Relaxed structures: P63/mmc V2AlC(0001) on R-3m CaUO4(01-12)

7 cells of V2AlC(0001) on 2 of CaUO4(01-12), with [1-540] along [20-2-1]; the film is strained by +1.2% and −4.7% in the plane and +1.1% along its normal. The learned potential PET-MAD placed the film on the substrate, for up to three pairs of terminations. DFT then relaxed up to 6 Å on each side of the interface, with the rest of the substrate held and the rest of the film rigid, and the same atoms of each slab alone.

The interface (14 Al, 14 C, 12 Ca, 48 O, 12 U and 28 V atoms), relaxed in r2SCAN+rVV10:
128
Lattice="3.8572 6.286 0 -3.8572 6.286 0 0 0 44.8" pbc="T T F"
O -1.921 8.904 7.18
O 1.937 8.904 7.18
O -0.004 5.2 7.289
O -0.004 11.486 7.289
U -0.007 3.437 8.069
Ca -1.929 6.608 8.058
Ca 1.928 6.608 8.058
U -0.007 9.723 8.069
O 0.003 1.591 8.755
O 0.003 7.877 8.755
O -1.934 4.394 8.93
O 1.924 4.394 8.93
O -0.002 3.753 10.351
O -0.002 10.039 10.351
O -1.93 6.514 10.47
O 1.927 6.514 10.47
Ca -0.002 1.531 11.191
U -1.932 4.672 11.175
U 1.925 4.672 11.175
Ca -0.002 7.817 11.191
O -1.93 9.119 11.891
O 1.927 9.119 11.891
O 0 5.576 12.031
O 0 11.862 12.031
O -1.929 4.998 13.44
O 1.929 4.998 13.44
O 0 1.436 13.599
O 0 7.722 13.599
U 0 5.879 14.297
Ca -1.929 9.022 14.297
Ca 1.929 9.022 14.297
U 0 12.165 14.297
O 0 4.035 14.996
O 0 10.321 14.996
O -1.929 6.759 15.154
O 1.929 6.759 15.154
O 0 6.182 16.564
O 0 12.468 16.564
O -1.929 8.905 16.723
O 1.929 8.905 16.723
Ca 0 3.919 17.421
U -1.929 7.062 17.421
U 1.929 7.062 17.421
Ca 0 10.205 17.421
O -1.929 5.219 18.119
O 1.929 5.219 18.119
O 0 1.657 18.278
O 0 7.942 18.278
O -1.933 7.371 19.728
O 1.931 7.35 19.71
O 0.047 3.811 19.862
O 0.005 10.083 19.869
U 0.007 1.973 20.532
Ca -1.948 5.105 20.523
U 0.035 8.212 20.531
Ca 1.952 5.099 20.559
O -0.037 0.161 21.316
O 0.007 6.343 21.253
O 1.958 9.126 21.438
O -1.853 9.101 21.542
O -2.096 5.028 22.929
O 0.122 8.377 23.007
O 0.007 2.395 23.056
O 1.928 4.989 23.202
Ca -0.137 6.159 23.549
Ca -0.011 0.056 23.622
U -1.932 3.158 23.666
U -1.811 9.295 23.696
O -1.967 7.384 24.506
O -0.777 4.457 25.231
O 2.419 7.804 25.201
O 0.164 9.902 25.193
V -0.324 2.91 26.512
V -2.516 4.657 26.524
V -1.936 7.371 26.467
V 0.843 8.284 26.506
V 0.22 5.488 26.61
V 2.944 6.557 26.622
V -1.275 10.092 26.554
C -0.841 8.558 27.645
C 0.291 1.38 27.654
C -1.935 3.175 27.675
C 0.845 4.056 27.686
C -1.39 5.883 27.669
C 1.347 6.762 27.707
C -0.281 11.286 27.712
V 1.38 2.559 28.789
V -0.827 4.361 28.823
V 1.935 5.261 28.827
V -3.006 6.16 28.796
V -0.275 7.075 28.795
V 2.497 7.97 28.829
V 0.282 9.74 28.815
Al -0.23 2.843 30.984
Al -2.434 4.639 30.984
Al 0.321 5.537 30.984
Al 3.077 6.435 30.984
Al -1.883 7.333 30.984
Al 0.873 8.231 30.984
Al -1.332 10.027 30.984
V 1.398 2.559 33.146
V -0.806 4.355 33.146
V 1.949 5.253 33.146
V -3.01 6.151 33.146
V -0.255 7.049 33.146
V 2.5 7.947 33.146
V 0.296 9.743 33.146
C 0.289 1.367 34.3
C -1.915 3.163 34.3
C 0.84 4.061 34.3
C -1.364 5.857 34.3
C 1.391 6.755 34.3
C -0.813 8.551 34.3
C -0.262 11.245 34.3
V -0.269 2.87 35.437
V -2.473 4.666 35.437
V 0.282 5.564 35.437
V 3.038 6.462 35.437
V -1.922 7.36 35.437
V 0.833 8.258 35.437
V -1.371 10.054 35.437
Al 1.372 2.583 37.649
Al -0.832 4.379 37.649
Al 1.923 5.277 37.649
Al -3.037 6.175 37.649
Al -0.281 7.073 37.649
Al 2.474 7.971 37.649
Al 0.27 9.767 37.649

The strained slab of P63/mmc V2AlC(0001) alone (14 Al, 14 C and 28 V atoms), relaxed in r2SCAN+rVV10:
56
Lattice="3.8572 6.286 0 -3.8572 6.286 0 0 0 25.6" pbc="T T F"
V -0.281 2.882 7.26
V -2.485 4.679 7.26
V 0.27 5.577 7.261
V 3.025 6.474 7.26
V -1.934 7.372 7.26
V 0.821 8.271 7.26
V -1.383 10.066 7.26
C 0.286 1.371 8.338
C -1.918 3.167 8.338
C 0.838 4.065 8.338
C -1.367 5.861 8.339
C 1.388 6.759 8.338
C -0.816 8.555 8.338
C -0.265 11.249 8.338
V 1.4 2.558 9.504
V -0.804 4.354 9.504
V 1.951 5.252 9.504
V -3.009 6.15 9.504
V -0.253 7.048 9.505
V 2.502 7.946 9.505
V 0.298 9.742 9.504
Al -0.218 2.837 11.68
Al -2.422 4.633 11.68
Al 0.333 5.53 11.68
Al 3.088 6.428 11.68
Al -1.871 7.327 11.68
Al 0.884 8.225 11.68
Al -1.32 10.021 11.68
V 1.409 2.553 13.842
V -0.795 4.349 13.842
V 1.96 5.247 13.842
V -2.999 6.145 13.842
V -0.244 7.043 13.842
V 2.511 7.941 13.842
V 0.307 9.737 13.842
C 0.301 1.361 14.995
C -1.903 3.157 14.995
C 0.852 4.055 14.995
C -1.352 5.851 14.995
C 1.403 6.749 14.995
C -0.801 8.545 14.995
C -0.25 11.239 14.995
V -0.257 2.864 16.132
V -2.461 4.66 16.132
V 0.294 5.558 16.132
V 3.049 6.456 16.132
V -1.91 7.354 16.132
V 0.845 8.252 16.132
V -1.359 10.048 16.132
Al 1.383 2.577 18.344
Al -0.821 4.373 18.344
Al 1.934 5.271 18.344
Al -3.025 6.169 18.344
Al -0.27 7.067 18.344
Al 2.485 7.965 18.344
Al 0.281 9.761 18.344
